Relaxed point defects in In2ZnSnN4 (I-4)

Each is one defect in a periodic cell, named by the atoms that it adds and removes. Nearby atoms may have rearranged, and its site needn't be the most stable one. Unless it was free, the lattice is the bulk crystal's, which may come from another functional.

O in place of one N atom (In32N63OSn16Zn16, charge +1), relaxed in r2SCAN+rVV10:
128
Lattice="0 -9.7458 -9.6986 -9.7458 0 -9.6986 9.7458 0 -9.6986" pbc="T T T"
N -1.131 -8.526 -25.479
Sn -0.001 -9.742 -24.238
In 2.437 -7.305 -24.233
N -3.644 -8.615 -23.025
N 1.227 -8.61 -23.021
N -1.229 -6.009 -23.024
Zn 2.436 -9.745 -21.817
In -0.001 -7.308 -21.818
Zn 2.436 -4.874 -21.82
N -6.181 -8.543 -20.618
N -1.303 -8.534 -20.621
N 3.572 -8.531 -20.621
N -3.578 -6.086 -20.617
N 1.301 -6.082 -20.621
N -1.299 -3.658 -20.62
In 0 -9.744 -19.398
In 4.867 -9.745 -19.4
Sn -2.435 -7.309 -19.396
Sn 2.436 -7.308 -19.396
Sn 7.3 -7.305 -19.392
In 0 -4.875 -19.398
Sn 2.435 -2.445 -19.4
O -8.497 -8.454 -18.209
N -3.665 -8.443 -18.174
N 1.208 -8.442 -18.175
N 6.079 -8.442 -18.174
N -6.096 -6.183 -18.161
N -1.209 -6.174 -18.174
N 3.664 -6.173 -18.176
N -3.663 -3.569 -18.169
N 1.209 -3.569 -18.174
N -1.206 -1.295 -18.167
In -2.433 -9.744 -16.973
In 2.434 -9.744 -16.977
Zn -4.865 -7.31 -16.969
Zn 0.001 -7.309 -16.974
Zn 4.868 -7.307 -16.972
In -2.433 -4.875 -16.973
In 2.436 -4.876 -16.974
Zn -0.002 -2.444 -16.973
Zn 9.679 -7.246 -16.906
In 2.48 -0.043 -16.934
N -6.015 -8.514 -15.775
N -1.135 -8.518 -15.771
N 3.737 -8.521 -15.773
N -8.605 -6.101 -15.774
N -3.74 -6.095 -15.774
N 1.133 -6.096 -15.772
N 6.007 -6.096 -15.771
N -6.008 -3.647 -15.771
N -1.136 -3.645 -15.772
N 3.734 -3.644 -15.773
N -3.739 -1.225 -15.769
N 1.129 -1.216 -15.781
In -2.438 -7.307 -14.555
In 2.436 -7.308 -14.557
Sn -0.002 -4.871 -14.551
In -2.438 -2.438 -14.55
In 7.304 -7.307 -14.546
Sn -4.872 -4.872 -14.548
Sn 4.87 -4.87 -14.547
Sn 9.742 -4.869 -14.542
In 2.435 -2.443 -14.542
Sn 4.878 0.001 -14.539
N -3.645 -8.605 -13.322
N 1.227 -8.609 -13.328
N -6.1 -6.004 -13.324
N -1.232 -6.003 -13.329
N 3.641 -6.009 -13.323
N -8.515 -3.739 -13.326
N -3.645 -3.738 -13.326
N 1.222 -3.738 -13.322
N 6.099 -3.737 -13.324
N -6.101 -1.134 -13.325
N -1.228 -1.133 -13.329
N 3.642 -1.133 -13.326
Zn -2.438 -9.744 -12.122
In -4.875 -7.306 -12.121
In -0.007 -7.307 -12.145
In 4.882 -7.307 -12.135
Zn -2.438 -4.87 -12.125
Zn 2.435 -4.869 -12.124
Zn 7.307 -4.872 -12.121
In -4.872 -2.436 -12.129
In -0.002 -2.432 -12.123
In 4.87 -2.437 -12.124
Zn -2.434 0.001 -12.123
N -1.291 -8.521 -10.912
N -3.569 -6.082 -10.921
N 1.282 -6.091 -10.914
N -6.173 -3.658 -10.925
N -1.304 -3.659 -10.924
N 3.569 -3.666 -10.917
N -8.44 -1.201 -10.917
N -3.571 -1.212 -10.926
N 1.3 -1.211 -10.922
N 6.175 -1.209 -10.92
Sn 2.477 -7.268 -9.743
In -4.875 -4.872 -9.701
In -0.008 -4.856 -9.697
In 4.878 -4.867 -9.697
Sn -2.437 -2.433 -9.698
Sn 2.436 -2.432 -9.698
Sn 7.305 -2.44 -9.699
In -4.856 0 -9.704
In 9.704 -0.041 -9.744
N -1.202 -6.178 -8.477
N -3.666 -3.569 -8.478
N 1.207 -3.568 -8.476
N -6.086 -1.292 -8.488
N -1.211 -1.301 -8.476
N 3.664 -1.302 -8.475
In -2.444 -4.864 -7.272
In 2.431 -4.857 -7.271
Zn -4.871 -2.436 -7.273
Zn -0.003 -2.432 -7.272
Zn 4.871 -2.434 -7.273
In 7.294 -0.001 -7.274
N -1.135 -3.648 -6.072
N -3.741 -1.22 -6.073
N 1.135 -1.224 -6.074
In 2.436 -2.432 -4.854
Sn -0.001 0 -4.853
Sn 4.868 0 -4.851
In -2.439 -2.434 -4.85
N -1.227 -1.131 -3.624
In -0.001 -2.441 -2.434
Zn 2.434 -0.001 -2.438
